Relaxed structures from a DFT study of Ti(CH2)(CH3) adsorbed on Si-terminated C49-TiSi2(021) (axes a < c < b)

They can include metastable forms and reference structures, such as a clean host or a free molecule. Learned potentials proposed many of the starting structures, and made any amorphous part.

A slab (C2H5Si60Ti31), relaxed in rev-vdW-DF2 with the first 50 atoms held:
98
Lattice="11.7086 0 0 -1.6479 11.592 0 0 0 25" pbc="T T F"
Si 1.822 2.099 6
Si 10.859 4.418 6
Si 8.188 6.736 6
Si 5.517 9.055 6
Si 2.845 11.373 6
Si 8.806 2.053 6.371
Si 6.135 4.371 6.371
Si 3.464 6.689 6.371
Si 0.793 9.008 6.371
Si 9.83 11.326 6.371
Ti 7.108 0.096 7.026
Ti 4.437 2.414 7.026
Ti 1.766 4.732 7.026
Ti -0.906 7.051 7.026
Ti 8.132 9.369 7.026
Ti 11.299 2.226 7.299
Ti 8.627 4.544 7.299
Ti 5.956 6.863 7.299
Ti 3.285 9.181 7.299
Ti 0.614 11.499 7.299
Si 9.6 0.269 7.954
Si 6.929 2.587 7.954
Si 4.258 4.906 7.954
Si 1.586 7.224 7.954
Si -1.085 9.543 7.954
Si 4.876 0.222 8.325
Si 2.205 2.541 8.325
Si -0.466 4.859 8.325
Si 8.571 7.177 8.325
Si 5.9 9.496 8.325
Si 0.732 0.844 9.162
Si 9.77 3.162 9.162
Si 7.098 5.481 9.162
Si 4.427 7.799 9.162
Si 1.756 10.117 9.162
Si 7.717 0.797 9.533
Si 5.045 3.115 9.533
Si 2.374 5.434 9.533
Si -0.297 7.752 9.533
Si 8.74 10.07 9.533
Ti 3.347 1.158 10.188
Ti 0.676 3.477 10.188
Ti 9.713 5.795 10.188
Ti 7.042 8.114 10.188
Ti 4.371 10.432 10.188
Ti 10.209 0.97 10.46
Ti 7.538 3.289 10.46
Ti 4.866 5.607 10.46
Ti 2.195 7.926 10.46
Ti -0.476 10.244 10.46
Si 5.841 1.319 11.114
Si 3.162 3.667 11.135
Si 0.494 5.971 11.134
Si 9.537 8.293 11.132
Si 6.882 10.602 11.126
Si 1.119 1.286 11.489
Si 10.167 3.656 11.498
Si 7.505 5.958 11.531
Si 4.852 8.251 11.508
Si 2.149 10.562 11.485
Si 8.721 1.94 12.301
Si 6.032 4.276 12.348
Si 3.367 6.569 12.329
Si 0.693 8.895 12.339
Si 9.74 11.21 12.35
Si 3.954 1.888 12.679
Si 1.225 4.153 12.77
Si 10.279 6.475 12.788
Si 7.63 8.769 12.799
Si 5.009 11.08 12.793
Ti 11.203 2.196 13.293
Ti 3.257 9.114 13.304
Ti 8.578 4.486 13.359
Ti 5.9 6.779 13.397
Ti 0.621 11.468 13.373
Ti 6.52 2.022 13.481
Ti 3.73 4.387 13.611
Ti 1.105 6.695 13.601
Ti 10.164 9.01 13.607
Ti 7.497 11.327 13.609
Si -0.601 4.796 14.343
Si 3.157 11.519 14.312
Si 1.751 2.217 14.443
Si 8.5 7.092 14.374
Si 5.849 9.364 14.356
Si 8.877 2.149 14.626
Si 3.538 6.838 14.648
Si 6.145 4.297 14.728
Si 0.913 9.123 14.658
Si 9.955 11.48 14.673
Ti 4.271 2.223 15.163
C 2.664 3.469 15.564
H 2.045 4.379 15.62
C 5.167 0.244 16.24
H 4.446 11.259 16.384
H 5.472 1.25 16.641
H 2.983 3.23 16.613
H 2.728 11.41 16.878

A slab (C2H5Si60Ti31), relaxed in rev-vdW-DF2 with the first 50 atoms held:
98
Lattice="11.7086 0 0 -1.6479 11.592 0 0 0 25" pbc="T T F"
Si 1.822 2.099 6
Si 10.859 4.418 6
Si 8.188 6.736 6
Si 5.517 9.055 6
Si 2.845 11.373 6
Si 8.806 2.053 6.371
Si 6.135 4.371 6.371
Si 3.464 6.689 6.371
Si 0.793 9.008 6.371
Si 9.83 11.326 6.371
Ti 7.108 0.096 7.026
Ti 4.437 2.414 7.026
Ti 1.766 4.732 7.026
Ti -0.906 7.051 7.026
Ti 8.132 9.369 7.026
Ti 11.299 2.226 7.299
Ti 8.627 4.544 7.299
Ti 5.956 6.863 7.299
Ti 3.285 9.181 7.299
Ti 0.614 11.499 7.299
Si 9.6 0.269 7.954
Si 6.929 2.587 7.954
Si 4.258 4.906 7.954
Si 1.586 7.224 7.954
Si -1.085 9.543 7.954
Si 4.876 0.222 8.325
Si 2.205 2.541 8.325
Si -0.466 4.859 8.325
Si 8.571 7.177 8.325
Si 5.9 9.496 8.325
Si 0.732 0.844 9.162
Si 9.77 3.162 9.162
Si 7.098 5.481 9.162
Si 4.427 7.799 9.162
Si 1.756 10.117 9.162
Si 7.717 0.797 9.533
Si 5.045 3.115 9.533
Si 2.374 5.434 9.533
Si -0.297 7.752 9.533
Si 8.74 10.07 9.533
Ti 3.347 1.158 10.188
Ti 0.676 3.477 10.188
Ti 9.713 5.795 10.188
Ti 7.042 8.114 10.188
Ti 4.371 10.432 10.188
Ti 10.209 0.97 10.46
Ti 7.538 3.289 10.46
Ti 4.866 5.607 10.46
Ti 2.195 7.926 10.46
Ti -0.476 10.244 10.46
Si 5.835 1.331 11.141
Si 0.5 5.977 11.13
Si 9.541 8.296 11.136
Si 6.871 10.61 11.131
Si 3.173 3.648 11.154
Si 1.127 1.31 11.506
Si 10.173 3.636 11.491
Si 7.512 5.959 11.516
Si 4.832 8.264 11.488
Si 2.162 10.573 11.505
Si 8.681 1.951 12.324
Si 6.042 4.266 12.331
Si 3.385 6.544 12.331
Si 0.702 8.882 12.324
Si 9.721 11.216 12.322
Si 3.914 1.804 12.753
Si 1.251 4.168 12.777
Si 10.306 6.482 12.804
Si 7.64 8.799 12.807
Si 4.972 11.104 12.775
Ti 11.193 2.194 13.31
Ti 8.626 4.5 13.329
Ti 5.907 6.865 13.319
Ti 3.27 9.082 13.312
Ti 0.556 11.432 13.331
Ti 6.427 2.062 13.587
Ti 3.832 4.29 13.643
Ti 1.145 6.679 13.611
Ti 10.183 9.031 13.617
Ti 7.477 11.345 13.607
Si 1.844 2.38 14.318
Si -0.543 4.776 14.345
Si 5.827 9.414 14.344
Si 3.113 11.454 14.329
Si 8.532 7.132 14.38
Si 8.837 2.189 14.642
Si 3.595 6.737 14.646
Si 0.925 9.102 14.639
Si 9.905 11.466 14.636
Si 6.409 4.746 14.65
C 5.238 3.49 15.414
Ti 3.896 1.834 15.51
H 5.866 2.541 15.642
H 4.983 3.831 16.44
H 2.918 0.649 17.604
C 3.622 1.501 17.551
H 4.551 1.218 18.074
H 3.164 2.363 18.067

A slab (C2H5Si60Ti31), relaxed in rev-vdW-DF2 with the first 50 atoms held:
98
Lattice="11.7086 0 0 -1.6479 11.592 0 0 0 25" pbc="T T F"
Si 1.822 2.099 6
Si 10.859 4.418 6
Si 8.188 6.736 6
Si 5.517 9.055 6
Si 2.845 11.373 6
Si 8.806 2.053 6.371
Si 6.135 4.371 6.371
Si 3.464 6.689 6.371
Si 0.793 9.008 6.371
Si 9.83 11.326 6.371
Ti 7.108 0.096 7.026
Ti 4.437 2.414 7.026
Ti 1.766 4.732 7.026
Ti -0.906 7.051 7.026
Ti 8.132 9.369 7.026
Ti 11.299 2.226 7.299
Ti 8.627 4.544 7.299
Ti 5.956 6.863 7.299
Ti 3.285 9.181 7.299
Ti 0.614 11.499 7.299
Si 9.6 0.269 7.954
Si 6.929 2.587 7.954
Si 4.258 4.906 7.954
Si 1.586 7.224 7.954
Si -1.085 9.543 7.954
Si 4.876 0.222 8.325
Si 2.205 2.541 8.325
Si -0.466 4.859 8.325
Si 8.571 7.177 8.325
Si 5.9 9.496 8.325
Si 0.732 0.844 9.162
Si 9.77 3.162 9.162
Si 7.098 5.481 9.162
Si 4.427 7.799 9.162
Si 1.756 10.117 9.162
Si 7.717 0.797 9.533
Si 5.045 3.115 9.533
Si 2.374 5.434 9.533
Si -0.297 7.752 9.533
Si 8.74 10.07 9.533
Ti 3.347 1.158 10.188
Ti 0.676 3.477 10.188
Ti 9.713 5.795 10.188
Ti 7.042 8.114 10.188
Ti 4.371 10.432 10.188
Ti 10.209 0.97 10.46
Ti 7.538 3.289 10.46
Ti 4.866 5.607 10.46
Ti 2.195 7.926 10.46
Ti -0.476 10.244 10.46
Si 5.839 1.337 11.136
Si 3.173 3.65 11.136
Si 0.515 5.968 11.125
Si 9.537 8.291 11.109
Si 6.859 10.623 11.124
Si 1.145 1.316 11.518
Si 10.177 3.638 11.506
Si 7.485 5.926 11.489
Si 4.841 8.269 11.506
Si 2.166 10.592 11.518
Si 8.71 1.942 12.322
Si 6.033 4.253 12.333
Si 3.368 6.579 12.322
Si 0.695 8.897 12.352
Si 9.734 11.214 12.352
Si 3.922 1.821 12.817
Si 1.259 4.142 12.805
Si 10.318 6.447 12.774
Si 7.602 8.804 12.773
Si 4.947 11.103 12.805
Ti 11.247 2.202 13.328
Ti 8.582 4.482 13.339
Ti 5.901 6.809 13.339
Ti 3.269 9.126 13.328
Ti 0.571 11.451 13.37
Ti 10.135 8.979 13.507
Ti 6.462 2.041 13.608
Ti 3.783 4.367 13.608
Ti 1.123 6.673 13.583
Ti 7.472 11.325 13.582
Si 8.444 7.032 14.237
Si 4.798 0.115 14.359
Si 2.109 2.448 14.359
Si -0.531 4.758 14.356
Si 5.809 9.417 14.356
Si 8.885 2.155 14.64
Si 6.21 4.458 14.65
Si 3.554 6.782 14.64
Si 1.001 9.136 14.703
Si 9.928 11.55 14.703
C 9.344 8.067 15.557
Ti -1.004 9.637 16.086
H 9.934 7.355 16.179
H 8.558 8.55 16.181
C -0.86 9.811 18.165
H -0.137 10.631 18.333
H -0.472 8.896 18.642
H 9.891 10.084 18.639

A slab (C2H5Si60Ti31), relaxed in rev-vdW-DF2 with the first 50 atoms held:
98
Lattice="11.7086 0 0 -1.6479 11.592 0 0 0 25" pbc="T T F"
Si 1.822 2.099 6
Si 10.859 4.418 6
Si 8.188 6.736 6
Si 5.517 9.055 6
Si 2.845 11.373 6
Si 8.806 2.053 6.371
Si 6.135 4.371 6.371
Si 3.464 6.689 6.371
Si 0.793 9.008 6.371
Si 9.83 11.326 6.371
Ti 7.108 0.096 7.026
Ti 4.437 2.414 7.026
Ti 1.766 4.732 7.026
Ti -0.906 7.051 7.026
Ti 8.132 9.369 7.026
Ti 11.299 2.226 7.299
Ti 8.627 4.544 7.299
Ti 5.956 6.863 7.299
Ti 3.285 9.181 7.299
Ti 0.614 11.499 7.299
Si 9.6 0.269 7.954
Si 6.929 2.587 7.954
Si 4.258 4.906 7.954
Si 1.586 7.224 7.954
Si -1.085 9.543 7.954
Si 4.876 0.222 8.325
Si 2.205 2.541 8.325
Si -0.466 4.859 8.325
Si 8.571 7.177 8.325
Si 5.9 9.496 8.325
Si 0.732 0.844 9.162
Si 9.77 3.162 9.162
Si 7.098 5.481 9.162
Si 4.427 7.799 9.162
Si 1.756 10.117 9.162
Si 7.717 0.797 9.533
Si 5.045 3.115 9.533
Si 2.374 5.434 9.533
Si -0.297 7.752 9.533
Si 8.74 10.07 9.533
Ti 3.347 1.158 10.188
Ti 0.676 3.477 10.188
Ti 9.713 5.795 10.188
Ti 7.042 8.114 10.188
Ti 4.371 10.432 10.188
Ti 10.209 0.97 10.46
Ti 7.538 3.289 10.46
Ti 4.866 5.607 10.46
Ti 2.195 7.926 10.46
Ti -0.476 10.244 10.46
Si 5.844 1.335 11.134
Si 9.545 8.282 11.144
Si 6.868 10.617 11.141
Si 3.166 3.654 11.153
Si 0.485 5.963 11.153
Si 1.141 1.292 11.505
Si 10.148 3.615 11.497
Si 7.481 5.961 11.47
Si 4.842 8.281 11.515
Si 2.175 10.576 11.489
Si 8.69 1.941 12.336
Si 5.976 4.269 12.321
Si 3.382 6.583 12.333
Si 0.713 8.86 12.322
Si 9.735 11.188 12.327
Si 1.27 4.138 12.682
Si 3.954 1.824 12.757
Si 10.297 6.463 12.826
Si 7.641 8.816 12.8
Si 4.969 11.124 12.816
Ti 8.463 4.534 13.271
Ti 5.972 6.824 13.319
Ti 3.249 9.176 13.336
Ti 0.609 11.378 13.304
Ti 11.274 2.171 13.354
Ti 6.453 2.083 13.609
Ti 3.707 4.389 13.637
Ti 1.15 6.642 13.561
Ti 10.188 8.994 13.613
Ti 7.518 11.368 13.62
Si 4.785 0.147 14.344
Si 8.468 7.118 14.34
Si 2.122 2.093 14.36
Si 5.872 9.458 14.377
Si 10.646 4.527 14.452
Si 8.915 2.26 14.647
Si 6.148 4.516 14.636
Si 0.944 9.033 14.64
Si 9.978 11.423 14.64
Si 3.815 7.006 14.667
Ti 1.202 4.128 15.188
C 2.723 5.657 15.398
H 1.727 6.18 15.646
C 10.867 4.913 16.377
H 3.096 5.343 16.398
H 10.595 5.965 16.545
H 10.156 4.257 16.902
H 0.13 4.777 16.93

A slab (C2H5Si60Ti31), relaxed in rev-vdW-DF2 with the first 50 atoms held:
98
Lattice="11.7086 0 0 -1.6479 11.592 0 0 0 25" pbc="T T F"
Si 1.822 2.099 6
Si 10.859 4.418 6
Si 8.188 6.736 6
Si 5.517 9.055 6
Si 2.845 11.373 6
Si 8.806 2.053 6.371
Si 6.135 4.371 6.371
Si 3.464 6.689 6.371
Si 0.793 9.008 6.371
Si 9.83 11.326 6.371
Ti 7.108 0.096 7.026
Ti 4.437 2.414 7.026
Ti 1.766 4.732 7.026
Ti -0.906 7.051 7.026
Ti 8.132 9.369 7.026
Ti 11.299 2.226 7.299
Ti 8.627 4.544 7.299
Ti 5.956 6.863 7.299
Ti 3.285 9.181 7.299
Ti 0.614 11.499 7.299
Si 9.6 0.269 7.954
Si 6.929 2.587 7.954
Si 4.258 4.906 7.954
Si 1.586 7.224 7.954
Si -1.085 9.543 7.954
Si 4.876 0.222 8.325
Si 2.205 2.541 8.325
Si -0.466 4.859 8.325
Si 8.571 7.177 8.325
Si 5.9 9.496 8.325
Si 0.732 0.844 9.162
Si 9.77 3.162 9.162
Si 7.098 5.481 9.162
Si 4.427 7.799 9.162
Si 1.756 10.117 9.162
Si 7.717 0.797 9.533
Si 5.045 3.115 9.533
Si 2.374 5.434 9.533
Si -0.297 7.752 9.533
Si 8.74 10.07 9.533
Ti 3.347 1.158 10.188
Ti 0.676 3.477 10.188
Ti 9.713 5.795 10.188
Ti 7.042 8.114 10.188
Ti 4.371 10.432 10.188
Ti 10.209 0.97 10.46
Ti 7.538 3.289 10.46
Ti 4.866 5.607 10.46
Ti 2.195 7.926 10.46
Ti -0.476 10.244 10.46
Si 5.843 1.341 11.13
Si 3.175 3.659 11.136
Si 0.505 5.973 11.131
Si 9.53 8.287 11.141
Si 6.867 10.604 11.154
Si 1.146 1.322 11.516
Si 10.175 3.627 11.488
Si 7.504 5.936 11.505
Si 4.822 8.265 11.506
Si 2.159 10.591 11.491
Si 8.728 1.907 12.331
Si 6.045 4.245 12.324
Si 3.355 6.58 12.322
Si 0.667 8.906 12.324
Si 9.736 11.222 12.331
Si 3.941 1.846 12.804
Si 1.274 4.162 12.807
Si 10.314 6.467 12.775
Si 7.609 8.759 12.753
Si 4.945 11.123 12.776
Ti 11.249 2.228 13.319
Ti 8.612 4.445 13.313
Ti 5.898 6.795 13.331
Ti 3.178 9.149 13.31
Ti 0.613 11.455 13.329
Ti 6.487 2.042 13.611
Ti 3.817 4.395 13.617
Ti 1.111 6.708 13.607
Ti 10.122 9.018 13.587
Ti 7.527 11.246 13.643
Si 4.799 0.139 14.344
Si -0.539 4.777 14.344
Si 8.454 6.818 14.329
Si 5.539 9.336 14.317
Si 2.166 2.495 14.38
Si 0.043 0.109 14.65
Si 8.937 2.101 14.646
Si 6.267 4.465 14.639
Si 3.539 6.829 14.636
Si 0.823 9.145 14.642
C 8.932 10.446 15.414
Ti 7.589 8.791 15.511
H 9.559 9.495 15.641
H 8.679 10.786 16.44
C 7.296 8.47 17.55
H 6.558 7.647 17.601
H 8.213 8.148 18.071
H 6.874 9.348 18.069
